Relaxed structures from a DFT study of these cases:
- HfCl4 adsorbed on a full inhibitor layer of trimethoxy(propyl)silane (bound by Si(nPr)(OMe)3 → SiC6H15O3* + ½ H2; 1.8 per nm²) on bare Pt(111)
- the reaction HfCl4 → HfCl3* + Cl* at a full inhibitor layer of trimethoxy(propyl)silane (bound by Si(nPr)(OMe)3 → SiC6H15O3* + ½ H2; 1.8 per nm²) on bare Pt(111)
- HfCl4 adsorbed on a full inhibitor layer of trimethoxy(propyl)silane (bound by Si(nPr)(OMe)3 → SiC6H15O3* + ½ H2; 1.8 per nm²), less one molecule per cell, on bare Pt(111)

They can include metastable forms and reference structures, such as a clean host or a free molecule. Learned potentials proposed many of the starting structures, and made any amorphous part.

A slab (C18H45O9Pt100Si3), relaxed in r2SCAN+rVV10 with the first 50 atoms held:
175
Lattice="13.878 0 0 -6.939 12.0187 0 0 0 27.5" pbc="T T F"
Pt 0 1.602 6
Pt 2.776 1.602 6
Pt 5.551 1.602 6
Pt 8.327 1.602 6
Pt 11.102 1.602 6
Pt -1.388 4.006 6
Pt 1.388 4.006 6
Pt 4.163 4.006 6
Pt 6.939 4.006 6
Pt 9.715 4.006 6
Pt -2.776 6.41 6
Pt 0 6.41 6
Pt 2.776 6.41 6
Pt 5.551 6.41 6
Pt 8.327 6.41 6
Pt -4.163 8.814 6
Pt -1.388 8.814 6
Pt 1.388 8.814 6
Pt 4.163 8.814 6
Pt 6.939 8.814 6
Pt -5.551 11.217 6
Pt -2.776 11.217 6
Pt 0 11.217 6
Pt 2.776 11.217 6
Pt 5.551 11.217 6
Pt 1.388 0.801 8.266
Pt 4.163 0.801 8.266
Pt 6.939 0.801 8.266
Pt 9.715 0.801 8.266
Pt 12.49 0.801 8.266
Pt 0 3.205 8.266
Pt 2.776 3.205 8.266
Pt 5.551 3.205 8.266
Pt 8.327 3.205 8.266
Pt 11.102 3.205 8.266
Pt -1.388 5.609 8.266
Pt 1.388 5.609 8.266
Pt 4.163 5.609 8.266
Pt 6.939 5.609 8.266
Pt 9.715 5.609 8.266
Pt -2.776 8.012 8.266
Pt 0 8.012 8.266
Pt 2.776 8.012 8.266
Pt 5.551 8.012 8.266
Pt 8.327 8.012 8.266
Pt -4.163 10.416 8.266
Pt -1.388 10.416 8.266
Pt 1.388 10.416 8.266
Pt 4.163 10.416 8.266
Pt 6.939 10.416 8.266
Pt 2.767 0.017 10.537
Pt 5.549 0.009 10.512
Pt -1.372 2.405 10.492
Pt 1.406 2.381 10.542
Pt 6.926 2.387 10.511
Pt 9.739 2.406 10.486
Pt -2.767 4.829 10.537
Pt 0.01 4.797 10.495
Pt 2.786 4.8 10.497
Pt 5.545 4.797 10.498
Pt 8.329 4.796 10.491
Pt 1.383 7.198 10.494
Pt 4.169 7.227 10.504
Pt 6.954 7.208 10.485
Pt -5.529 9.609 10.494
Pt -2.761 9.615 10.522
Pt -0.009 9.598 10.495
Pt 2.786 9.62 10.507
Pt 1.422 12.011 10.488
Pt 6.925 11.995 10.545
Pt 4.15 2.383 10.567
Pt -4.135 7.198 10.554
Pt -1.403 7.202 10.559
Pt 5.558 9.627 10.55
Pt 4.199 12.004 10.562
Pt 1.41 8.799 12.749
Pt 0.024 11.224 12.729
Pt -0.007 1.592 12.772
Pt 5.559 1.604 12.831
Pt 8.359 1.605 12.752
Pt 11.12 1.605 12.782
Pt -1.372 3.993 12.779
Pt 1.385 4.027 12.776
Pt 4.162 4.025 12.79
Pt 6.955 4.011 12.77
Pt 9.724 3.991 12.772
Pt 0.024 6.394 12.785
Pt 2.783 6.403 12.782
Pt 5.556 6.396 12.771
Pt 8.329 6.391 12.772
Pt -4.17 8.802 12.799
Pt -1.374 8.8 12.821
Pt 4.174 8.792 12.806
Pt 6.955 8.774 12.759
Pt -5.529 11.204 12.781
Pt -2.778 11.207 12.78
Pt 2.788 11.221 12.807
Pt 2.761 1.617 13.01
Pt -2.775 6.393 13.009
Pt 5.58 11.184 13.041
H 6.805 8.595 14.906
C 2.629 1.612 15.095
H 0.489 1.822 15.077
H 9.652 4.672 15.106
C -2.709 6.202 15.08
O -1.205 8.758 15.093
C 5.728 11.199 15.129
O 5.497 1.529 15.167
H -1.89 5.481 15.225
H 0.484 9.931 15.238
H -6.001 10.938 15.167
H 12.692 0.263 15.318
H 2.597 0.543 15.347
H 9.492 1.567 15.298
H 1.331 3.333 15.348
H 6.207 4.45 15.342
H 1.966 8.2 15.285
H 7.315 0.614 15.364
H 9.046 6.265 15.533
O 3.835 9.053 15.475
C 1.347 2.268 15.613
H -1.048 10.763 15.594
O 2.898 11.58 15.581
H 7.328 2.357 15.696
O 4.231 3.907 15.724
C 9.895 5.587 15.674
C -0.488 9.835 15.726
C 6.997 10.598 15.742
C 6.764 1.431 15.832
Si 4.176 2.276 15.849
H 5.115 5.748 15.829
H -3.405 10.523 15.762
C 7.039 9.084 15.872
Si 4.169 10.593 15.921
C 5.376 4.705 16.014
Si -2.207 7.746 15.97
C 2.773 8.279 16.023
C 9.892 0.905 16.07
H 0.261 6.611 16.139
H 3.144 7.272 16.23
H 8.022 8.723 16.174
H 10.919 1.221 16.285
O -3.504 8.579 16.485
H 6.293 8.707 16.574
C -3.524 9.984 16.71
H 7.112 11.048 16.741
H -0.355 9.614 16.788
H 6.606 1.227 16.893
H 2.386 8.729 16.943
H 9.304 0.985 16.987
C 1.111 2.104 17.116
H 5.692 4.583 17.056
H -4.491 10.243 17.141
C 10.033 5.209 17.151
C -0.13 6.598 17.165
H 10.881 4.533 17.3
O -1.32 7.365 17.302
H 1.266 1.069 17.432
O 4.326 1.852 17.428
H 0.086 2.388 17.368
H -0.321 5.558 17.446
H -2.74 10.293 17.407
H 9.131 4.696 17.493
O 4.243 10.677 17.561
H 1.782 2.734 17.702
H 10.185 6.084 17.786
H 0.631 7.008 17.833
H 4.699 8.747 18.2
H 3.863 3.676 18.328
C 4.847 9.795 18.483
C 4.25 2.682 18.57
H 5.922 9.984 18.566
H 5.244 2.791 19.014
H 3.59 2.219 19.306
H 4.388 9.96 19.46

A slab (C18Cl4H45HfO9Pt100Si3), relaxed in r2SCAN+rVV10 with the first 50 atoms held:
180
Lattice="13.878 0 0 -6.939 12.0187 0 0 0 27.5" pbc="T T F"
Pt 0 1.602 6
Pt 2.776 1.602 6
Pt 5.551 1.602 6
Pt 8.327 1.602 6
Pt 11.102 1.602 6
Pt -1.388 4.006 6
Pt 1.388 4.006 6
Pt 4.163 4.006 6
Pt 6.939 4.006 6
Pt 9.715 4.006 6
Pt -2.776 6.41 6
Pt 0 6.41 6
Pt 2.776 6.41 6
Pt 5.551 6.41 6
Pt 8.327 6.41 6
Pt -4.163 8.814 6
Pt -1.388 8.814 6
Pt 1.388 8.814 6
Pt 4.163 8.814 6
Pt 6.939 8.814 6
Pt -5.551 11.217 6
Pt -2.776 11.217 6
Pt 0 11.217 6
Pt 2.776 11.217 6
Pt 5.551 11.217 6
Pt 1.388 0.801 8.266
Pt 4.163 0.801 8.266
Pt 6.939 0.801 8.266
Pt 9.715 0.801 8.266
Pt 12.49 0.801 8.266
Pt 0 3.205 8.266
Pt 2.776 3.205 8.266
Pt 5.551 3.205 8.266
Pt 8.327 3.205 8.266
Pt 11.102 3.205 8.266
Pt -1.388 5.609 8.266
Pt 1.388 5.609 8.266
Pt 4.163 5.609 8.266
Pt 6.939 5.609 8.266
Pt 9.715 5.609 8.266
Pt -2.776 8.012 8.266
Pt 0 8.012 8.266
Pt 2.776 8.012 8.266
Pt 5.551 8.012 8.266
Pt 8.327 8.012 8.266
Pt -4.163 10.416 8.266
Pt -1.388 10.416 8.266
Pt 1.388 10.416 8.266
Pt 4.163 10.416 8.266
Pt 6.939 10.416 8.266
Pt 5.547 0.006 10.499
Pt 1.4 2.377 10.537
Pt 6.927 2.395 10.489
Pt 9.731 2.399 10.502
Pt 12.49 2.394 10.5
Pt -2.777 4.826 10.533
Pt 0.007 4.801 10.502
Pt 2.784 4.8 10.5
Pt 5.541 4.796 10.5
Pt 8.321 4.805 10.493
Pt -4.136 7.209 10.547
Pt 1.367 7.201 10.5
Pt 4.172 7.227 10.481
Pt 6.958 7.217 10.485
Pt -5.534 9.624 10.498
Pt -2.772 9.631 10.507
Pt -0.014 9.606 10.498
Pt 2.78 9.621 10.507
Pt 5.56 9.635 10.541
Pt 1.409 12.006 10.512
Pt 6.921 12 10.543
Pt 2.772 0.03 10.556
Pt 4.132 2.393 10.558
Pt -1.401 7.196 10.564
Pt 4.178 12.007 10.577
Pt 2.793 6.41 12.74
Pt 0.003 1.6 12.766
Pt 5.547 1.615 12.778
Pt 8.3 1.609 12.763
Pt 11.086 1.598 12.819
Pt -1.397 3.991 12.761
Pt 1.381 4.014 12.76
Pt 4.169 4.012 12.797
Pt 6.947 4.004 12.785
Pt 9.7 4.007 12.765
Pt -0.011 6.411 12.815
Pt 5.565 6.415 12.751
Pt 8.318 6.405 12.779
Pt -4.166 8.839 12.787
Pt -1.398 8.838 12.801
Pt 1.379 8.814 12.757
Pt 4.16 8.786 12.775
Pt 6.957 8.801 12.772
Pt -5.529 11.225 12.79
Pt -2.776 11.226 12.81
Pt -0.026 11.222 12.769
Pt 2.744 11.197 12.832
Pt -2.796 6.41 12.989
Pt 5.565 11.177 12.995
Pt 2.783 1.627 13.089
H 0.445 1.831 14.898
H 8.841 6.476 15.002
H 6.735 1.491 15.145
C -2.892 6.251 15.066
O 0.006 6.328 15.114
H 4.569 8.607 15.104
C 5.722 11.221 15.079
C 2.591 1.653 15.182
H -2.871 5.167 15.248
H 6.976 9.463 15.175
O 2.812 11.211 15.219
H 6.517 11.96 15.217
H 5.509 0.199 15.299
O 11.03 1.536 15.26
H 10.035 3.325 15.323
H 4.856 5.988 15.258
O 4.154 4.077 15.358
H 1.964 5.797 15.415
H 1.67 7.549 15.354
H 0.898 10.51 15.414
H 2.727 0.598 15.458
H -4.206 7.914 15.549
C 9.684 6.821 15.639
C 1.199 2.113 15.665
H 1.13 3.21 15.688
H 6.077 4.783 15.739
C 1.283 6.595 15.721
O -1.199 8.584 15.716
C 6.118 0.923 15.844
H 9.044 1.933 15.79
Si -1.365 6.973 15.82
C 6.167 9.926 15.765
H -2.595 10.103 15.779
Si 4.181 11.975 15.758
C 10.04 2.381 15.871
C 5.038 5.095 15.862
C 5.089 8.89 16.035
C 1.811 10.563 16.011
Si 3.891 2.631 16.054
H 2.126 9.545 16.252
H 5.523 7.982 16.459
C -1.958 9.537 16.465
H 6.741 0.416 16.576
O 5.272 1.84 16.569
H 4.335 9.254 16.738
H 6.64 10.207 16.719
H 1.173 6.626 16.808
H 0.795 0.405 16.935
H 10.289 2.539 16.922
H 4.84 5.291 16.916
H 1.635 11.124 16.932
C 0.753 1.496 16.988
H -1.271 10.216 16.97
C 9.376 6.39 17.072
H -0.278 1.787 17.21
H 9.323 5.301 17.151
H -2.579 9.057 17.224
O 11.041 0.095 17.373
H 2.31 4.599 17.359
H -0.448 4.674 17.367
O -1.247 6.603 17.414
H 8.407 6.786 17.384
O 3.536 2.958 17.678
H -2.182 4.77 17.745
H 1.388 1.781 17.825
H -3.749 6.746 17.778
C -1.215 5.262 17.886
C 2.774 4.067 18.188
Cl -3.284 11.897 18.312
H 3.453 10.487 18.495
H 5.211 10.775 18.509
C 4.23 11.256 18.492
H 3.447 4.729 18.734
Hf 5.073 1.764 18.844
Cl 6.36 3.802 18.791
H 2.013 3.682 18.863
H -0.986 5.284 18.951
Cl 6.968 0.408 19.252
H 4.117 11.862 19.39
Cl 4.012 2.233 20.871

A slab (C18Cl4H45HfO9Pt100Si3), relaxed in r2SCAN+rVV10 with the first 50 atoms held:
180
Lattice="13.878 0 0 -6.939 12.0187 0 0 0 27.5" pbc="T T F"
Pt 0 1.602 6
Pt 2.776 1.602 6
Pt 5.551 1.602 6
Pt 8.327 1.602 6
Pt 11.102 1.602 6
Pt -1.388 4.006 6
Pt 1.388 4.006 6
Pt 4.163 4.006 6
Pt 6.939 4.006 6
Pt 9.715 4.006 6
Pt -2.776 6.41 6
Pt 0 6.41 6
Pt 2.776 6.41 6
Pt 5.551 6.41 6
Pt 8.327 6.41 6
Pt -4.163 8.814 6
Pt -1.388 8.814 6
Pt 1.388 8.814 6
Pt 4.163 8.814 6
Pt 6.939 8.814 6
Pt -5.551 11.217 6
Pt -2.776 11.217 6
Pt 0 11.217 6
Pt 2.776 11.217 6
Pt 5.551 11.217 6
Pt 1.388 0.801 8.266
Pt 4.163 0.801 8.266
Pt 6.939 0.801 8.266
Pt 9.715 0.801 8.266
Pt 12.49 0.801 8.266
Pt 0 3.205 8.266
Pt 2.776 3.205 8.266
Pt 5.551 3.205 8.266
Pt 8.327 3.205 8.266
Pt 11.102 3.205 8.266
Pt -1.388 5.609 8.266
Pt 1.388 5.609 8.266
Pt 4.163 5.609 8.266
Pt 6.939 5.609 8.266
Pt 9.715 5.609 8.266
Pt -2.776 8.012 8.266
Pt 0 8.012 8.266
Pt 2.776 8.012 8.266
Pt 5.551 8.012 8.266
Pt 8.327 8.012 8.266
Pt -4.163 10.416 8.266
Pt -1.388 10.416 8.266
Pt 1.388 10.416 8.266
Pt 4.163 10.416 8.266
Pt 6.939 10.416 8.266
Pt 5.546 0.01 10.496
Pt -1.379 2.397 10.491
Pt 1.402 2.372 10.549
Pt 4.134 2.389 10.548
Pt 6.929 2.409 10.519
Pt 9.734 2.395 10.493
Pt -2.768 4.826 10.53
Pt 0.011 4.8 10.506
Pt 2.785 4.798 10.494
Pt 5.566 4.788 10.537
Pt 8.321 4.796 10.507
Pt -4.135 7.209 10.532
Pt 1.366 7.197 10.501
Pt 4.17 7.22 10.479
Pt 6.953 7.218 10.482
Pt -5.539 9.621 10.496
Pt -2.773 9.631 10.499
Pt -0.015 9.605 10.496
Pt 2.773 9.614 10.507
Pt 5.554 9.63 10.543
Pt 1.403 12.005 10.498
Pt 6.914 11.994 10.55
Pt 2.766 0.021 10.552
Pt -1.403 7.195 10.559
Pt 4.179 11.996 10.569
Pt 8.33 1.581 12.749
Pt 9.747 3.996 12.744
Pt 2.783 6.405 12.749
Pt 8.326 6.429 12.744
Pt -0.002 1.586 12.775
Pt 5.544 1.602 12.787
Pt 11.112 1.587 12.792
Pt -1.382 3.977 12.775
Pt 1.377 4.003 12.778
Pt 4.152 4.014 12.771
Pt -0.02 6.406 12.808
Pt 5.547 6.433 12.76
Pt -4.165 8.849 12.782
Pt -1.395 8.831 12.792
Pt 1.37 8.803 12.76
Pt 4.145 8.783 12.778
Pt 6.95 8.803 12.775
Pt -5.541 11.217 12.792
Pt -2.77 11.215 12.803
Pt -0.026 11.217 12.767
Pt 2.753 11.193 12.817
Pt 6.959 4.007 12.875
Pt -2.804 6.423 12.99
Pt 5.555 11.16 13.032
Pt 2.788 1.615 13.052
H 0.598 1.399 15.037
H 8.757 6.557 14.992
C 2.757 1.498 15.136
C -2.978 6.304 15.063
O -0.092 6.323 15.137
C 5.653 11.112 15.126
Cl 7.315 4.062 15.207
H 4.514 8.477 15.151
H 6.912 9.352 15.202
O 2.691 11.263 15.219
H 5.628 0.227 15.283
H 3.098 0.469 15.324
H 6.947 1.445 15.278
H -3.005 5.221 15.252
H 5.134 5.843 15.334
H 6.435 11.857 15.294
H 10.212 3.269 15.432
O 4.01 4.141 15.44
H 1.712 5.431 15.447
H 1.757 7.202 15.435
H 0.803 10.491 15.38
O 11.148 1.452 15.52
H -4.269 8.003 15.486
C 9.604 6.914 15.609
H -2.728 9.964 15.662
C 1.366 1.671 15.779
H 9.129 1.926 15.776
C 1.186 6.333 15.772
H 2.098 9.349 15.751
C 6.105 9.811 15.798
Si 4.113 11.859 15.815
C 6.237 0.895 15.893
Si 3.948 2.618 15.942
Si -1.446 6.95 15.867
O -1.235 8.561 15.917
C 1.772 10.384 15.873
C 10.121 2.332 15.981
H 1.145 2.724 15.991
C 4.533 5.311 16.074
C 5.031 8.772 16.078
H 3.699 5.94 16.39
O 5.358 1.868 16.546
H 5.481 7.871 16.501
C -2.128 9.518 16.466
H 6.748 0.346 16.684
H -5.637 11.758 16.731
H 4.287 9.145 16.788
H 6.573 10.088 16.756
H -1.012 4.435 16.941
H 5.168 5.06 16.928
H 1.066 6.359 16.86
H -1.536 10.296 16.949
H 1.708 10.634 16.935
C 1.207 0.792 17.013
H 10.227 2.513 17.055
H 9.202 5.441 17.143
C 9.287 6.527 17.054
H -2.792 9.078 17.217
H 2.097 4.222 17.259
O -1.346 6.445 17.435
H 8.328 6.956 17.352
O 3.904 11.633 17.432
H 0.228 0.931 17.475
O 3.632 2.887 17.658
H 1.971 0.987 17.77
C -1.4 5.063 17.755
H -3.827 6.873 17.755
H -2.429 4.755 17.963
H 11.924 1.247 18.144
C 2.556 3.742 18.119
C 11.591 0.248 18.449
H 1.825 3.125 18.638
Hf 5.347 2.081 18.665
Cl 7.663 2.258 18.699
H -0.797 4.892 18.651
H 5.53 11.669 18.713
H 2.968 4.489 18.792
H 10.958 0.349 19.332
Cl -2.187 11.978 19.337
Cl 4.841 3.507 20.443

A slab (C12Cl4H30HfO6Pt100Si2), relaxed in r2SCAN+rVV10 with the first 50 atoms held:
155
Lattice="13.878 0 0 -6.939 12.0187 0 0 0 25" pbc="T T F"
Pt 0 1.602 6
Pt 2.776 1.602 6
Pt 5.551 1.602 6
Pt 8.327 1.602 6
Pt 11.102 1.602 6
Pt -1.388 4.006 6
Pt 1.388 4.006 6
Pt 4.163 4.006 6
Pt 6.939 4.006 6
Pt 9.715 4.006 6
Pt -2.776 6.41 6
Pt 0 6.41 6
Pt 2.776 6.41 6
Pt 5.551 6.41 6
Pt 8.327 6.41 6
Pt -4.163 8.814 6
Pt -1.388 8.814 6
Pt 1.388 8.814 6
Pt 4.163 8.814 6
Pt 6.939 8.814 6
Pt -5.551 11.217 6
Pt -2.776 11.217 6
Pt 0 11.217 6
Pt 2.776 11.217 6
Pt 5.551 11.217 6
Pt 1.388 0.801 8.266
Pt 4.163 0.801 8.266
Pt 6.939 0.801 8.266
Pt 9.715 0.801 8.266
Pt 12.49 0.801 8.266
Pt 0 3.205 8.266
Pt 2.776 3.205 8.266
Pt 5.551 3.205 8.266
Pt 8.327 3.205 8.266
Pt 11.102 3.205 8.266
Pt -1.388 5.609 8.266
Pt 1.388 5.609 8.266
Pt 4.163 5.609 8.266
Pt 6.939 5.609 8.266
Pt 9.715 5.609 8.266
Pt -2.776 8.012 8.266
Pt 0 8.012 8.266
Pt 2.776 8.012 8.266
Pt 5.551 8.012 8.266
Pt 8.327 8.012 8.266
Pt -4.163 10.416 8.266
Pt -1.388 10.416 8.266
Pt 1.388 10.416 8.266
Pt 4.163 10.416 8.266
Pt 6.939 10.416 8.266
Pt 2.774 0.018 10.536
Pt 5.561 0.003 10.521
Pt 1.407 2.382 10.523
Pt 6.933 2.385 10.504
Pt 9.739 2.405 10.509
Pt 12.49 2.395 10.51
Pt -2.768 4.832 10.528
Pt 0.012 4.808 10.497
Pt 2.793 4.799 10.5
Pt 5.54 4.796 10.5
Pt 8.33 4.804 10.483
Pt -4.136 7.206 10.545
Pt 1.375 7.209 10.506
Pt 4.172 7.239 10.51
Pt 6.958 7.211 10.487
Pt -5.535 9.617 10.489
Pt -2.763 9.62 10.51
Pt -0.007 9.602 10.502
Pt 2.802 9.622 10.531
Pt 5.55 9.619 10.534
Pt 1.417 12.002 10.5
Pt 6.931 12.004 10.503
Pt 11.11 0.011 10.565
Pt 4.159 2.386 10.569
Pt -1.398 7.202 10.567
Pt 2.792 6.4 12.746
Pt 0.014 1.588 12.76
Pt 5.562 1.589 12.83
Pt 8.335 1.593 12.752
Pt -1.382 4.005 12.751
Pt 1.384 4.007 12.756
Pt 4.173 4.027 12.818
Pt 6.965 4.011 12.76
Pt 9.706 4.01 12.759
Pt 0.012 6.407 12.816
Pt 5.584 6.401 12.756
Pt 8.322 6.406 12.778
Pt -4.174 8.831 12.781
Pt -1.383 8.843 12.818
Pt 1.404 8.824 12.76
Pt 6.971 8.803 12.777
Pt -5.554 11.207 12.79
Pt -2.786 11.217 12.779
Pt 0.034 11.221 12.777
Pt 11.107 1.608 12.885
Pt 4.187 8.79 12.877
Pt 2.763 11.213 12.895
Pt 5.595 11.206 12.872
Pt 2.766 1.595 12.983
Pt -2.804 6.403 12.983
C 2.648 1.606 15.072
O 5.544 1.596 15.143
H 0.501 1.776 15.095
C -2.834 6.226 15.067
H -4.339 8.628 15.096
H 1.331 3.322 15.247
H -2.619 5.158 15.213
H 8.889 6.128 15.168
O -0.004 6.408 15.202
O -1.33 8.746 15.167
Hf 4.189 11.256 15.178
H 2.631 0.542 15.346
Cl 11.052 1.751 15.343
O 4.193 3.981 15.325
Cl 4.253 8.717 15.302
H 7.298 2.7 15.403
H 2.022 6.133 15.366
H 7.464 0.928 15.459
C 1.364 2.273 15.576
H 6.042 4.908 15.577
H 1.495 7.822 15.579
H -0.525 10.585 15.596
Si 4.189 2.385 15.721
H 4.613 5.952 15.694
Si -1.39 7.185 15.693
H -2.305 10.482 15.693
C 6.842 1.771 15.758
C 9.717 6.56 15.757
C 1.256 6.779 15.802
C -1.366 9.967 15.917
C 5.017 4.974 15.956
C -4.441 8.032 16.02
H 8.417 8.185 16.378
Cl 6.197 11.256 16.454
H 9.699 6.016 16.712
Cl 2.312 11.13 16.652
H 6.737 1.793 16.843
H -3.754 8.449 16.761
H 1.205 6.628 16.882
H 5 4.834 17.038
H -1.289 9.746 16.982
C 1.151 2.204 17.089
O 4.351 2.364 17.349
H 0.154 2.575 17.333
O -1.34 7.31 17.321
H 1.204 1.172 17.441
H 5.04 0.408 17.62
H 1.889 2.8 17.63
H -0.887 5.294 17.668
C 4.408 1.159 18.105
H 3.407 0.743 18.24
C -1.331 6.162 18.166
H -2.349 5.91 18.469
H 4.83 1.392 19.082
H -0.744 6.396 19.054

A slab (C12Cl4H30HfO6Pt100Si2), relaxed in r2SCAN+rVV10 with the first 50 atoms held:
155
Lattice="13.878 0 0 -6.939 12.0187 0 0 0 25" pbc="T T F"
Pt 0 1.602 6
Pt 2.776 1.602 6
Pt 5.551 1.602 6
Pt 8.327 1.602 6
Pt 11.102 1.602 6
Pt -1.388 4.006 6
Pt 1.388 4.006 6
Pt 4.163 4.006 6
Pt 6.939 4.006 6
Pt 9.715 4.006 6
Pt -2.776 6.41 6
Pt 0 6.41 6
Pt 2.776 6.41 6
Pt 5.551 6.41 6
Pt 8.327 6.41 6
Pt -4.163 8.814 6
Pt -1.388 8.814 6
Pt 1.388 8.814 6
Pt 4.163 8.814 6
Pt 6.939 8.814 6
Pt -5.551 11.217 6
Pt -2.776 11.217 6
Pt 0 11.217 6
Pt 2.776 11.217 6
Pt 5.551 11.217 6
Pt 1.388 0.801 8.266
Pt 4.163 0.801 8.266
Pt 6.939 0.801 8.266
Pt 9.715 0.801 8.266
Pt 12.49 0.801 8.266
Pt 0 3.205 8.266
Pt 2.776 3.205 8.266
Pt 5.551 3.205 8.266
Pt 8.327 3.205 8.266
Pt 11.102 3.205 8.266
Pt -1.388 5.609 8.266
Pt 1.388 5.609 8.266
Pt 4.163 5.609 8.266
Pt 6.939 5.609 8.266
Pt 9.715 5.609 8.266
Pt -2.776 8.012 8.266
Pt 0 8.012 8.266
Pt 2.776 8.012 8.266
Pt 5.551 8.012 8.266
Pt 8.327 8.012 8.266
Pt -4.163 10.416 8.266
Pt -1.388 10.416 8.266
Pt 1.388 10.416 8.266
Pt 4.163 10.416 8.266
Pt 6.939 10.416 8.266
Pt 2.777 0.022 10.535
Pt 5.565 0.005 10.52
Pt 1.409 2.385 10.523
Pt 6.936 2.384 10.505
Pt 9.74 2.406 10.512
Pt 12.491 2.398 10.508
Pt -2.769 4.834 10.529
Pt 0.014 4.812 10.497
Pt 2.795 4.801 10.502
Pt 5.541 4.796 10.501
Pt 8.33 4.804 10.483
Pt -4.135 7.208 10.543
Pt 1.375 7.213 10.506
Pt 4.171 7.242 10.509
Pt 6.958 7.212 10.486
Pt -5.534 9.618 10.488
Pt -2.761 9.621 10.51
Pt -0.007 9.604 10.503
Pt 2.802 9.625 10.535
Pt 5.549 9.62 10.534
Pt 1.42 12.003 10.504
Pt 6.931 12.007 10.5
Pt 11.108 0.013 10.566
Pt 4.162 2.389 10.571
Pt -1.396 7.204 10.569
Pt -1.381 4.01 12.75
Pt 2.793 6.406 12.744
Pt 0.015 1.594 12.759
Pt 5.567 1.59 12.83
Pt 8.339 1.596 12.759
Pt 1.383 4.013 12.756
Pt 4.175 4.031 12.822
Pt 6.968 4.011 12.762
Pt 9.707 4.014 12.762
Pt 0.014 6.412 12.819
Pt 5.585 6.406 12.754
Pt 8.321 6.408 12.776
Pt -4.174 8.835 12.778
Pt -1.384 8.848 12.821
Pt 1.405 8.83 12.764
Pt 6.971 8.806 12.775
Pt -5.552 11.212 12.786
Pt -2.785 11.222 12.776
Pt 0.039 11.225 12.777
Pt 11.109 1.613 12.886
Pt 4.186 8.796 12.88
Pt 2.767 11.217 12.915
Pt 5.598 11.211 12.864
Pt 2.765 1.6 12.982
Pt -2.805 6.407 12.981
C 2.644 1.616 15.071
O 5.525 1.573 15.142
H 0.496 1.779 15.104
C -2.843 6.242 15.065
H -4.345 8.656 15.072
H -2.64 5.173 15.218
H 8.88 6.154 15.169
O 0.001 6.419 15.213
O -1.394 8.752 15.166
Hf 4.218 11.263 15.184
H 2.63 0.551 15.346
Cl 11.09 1.758 15.343
H 1.321 3.328 15.252
O 4.212 3.986 15.287
Cl 4.242 8.726 15.307
H 2.025 6.145 15.416
H 7.372 0.735 15.473
H 7.36 2.514 15.461
H 1.506 7.846 15.498
C 1.36 2.278 15.579
H 6.099 4.819 15.595
H 4.728 5.946 15.584
H -0.028 10.233 15.648
H -1.742 10.724 15.593
Si 4.188 2.394 15.712
Si -1.395 7.189 15.691
C 6.819 1.621 15.784
C 9.709 6.593 15.752
C 1.258 6.823 15.796
C 5.062 4.962 15.914
C -1.048 9.937 15.9
C -4.45 8.067 16.001
H 8.406 8.221 16.353
Cl 6.271 11.239 16.387
H 9.689 6.059 16.714
H -3.766 8.495 16.738
Cl 2.425 11.176 16.764
H 6.695 1.625 16.867
H 1.198 6.757 16.885
H 4.98 4.876 16.999
H -1.13 9.743 16.97
C 1.162 2.204 17.094
O 4.352 2.41 17.338
H 0.156 2.545 17.348
O -1.343 7.317 17.32
H 1.252 1.174 17.446
H 4.575 0.335 17.537
H 1.887 2.822 17.626
H -0.658 5.388 17.748
C 4.381 1.232 18.135
C -1.295 6.174 18.167
H -2.298 5.768 18.32
H 3.425 1.109 18.646
H 5.173 1.333 18.879
H -0.888 6.483 19.129
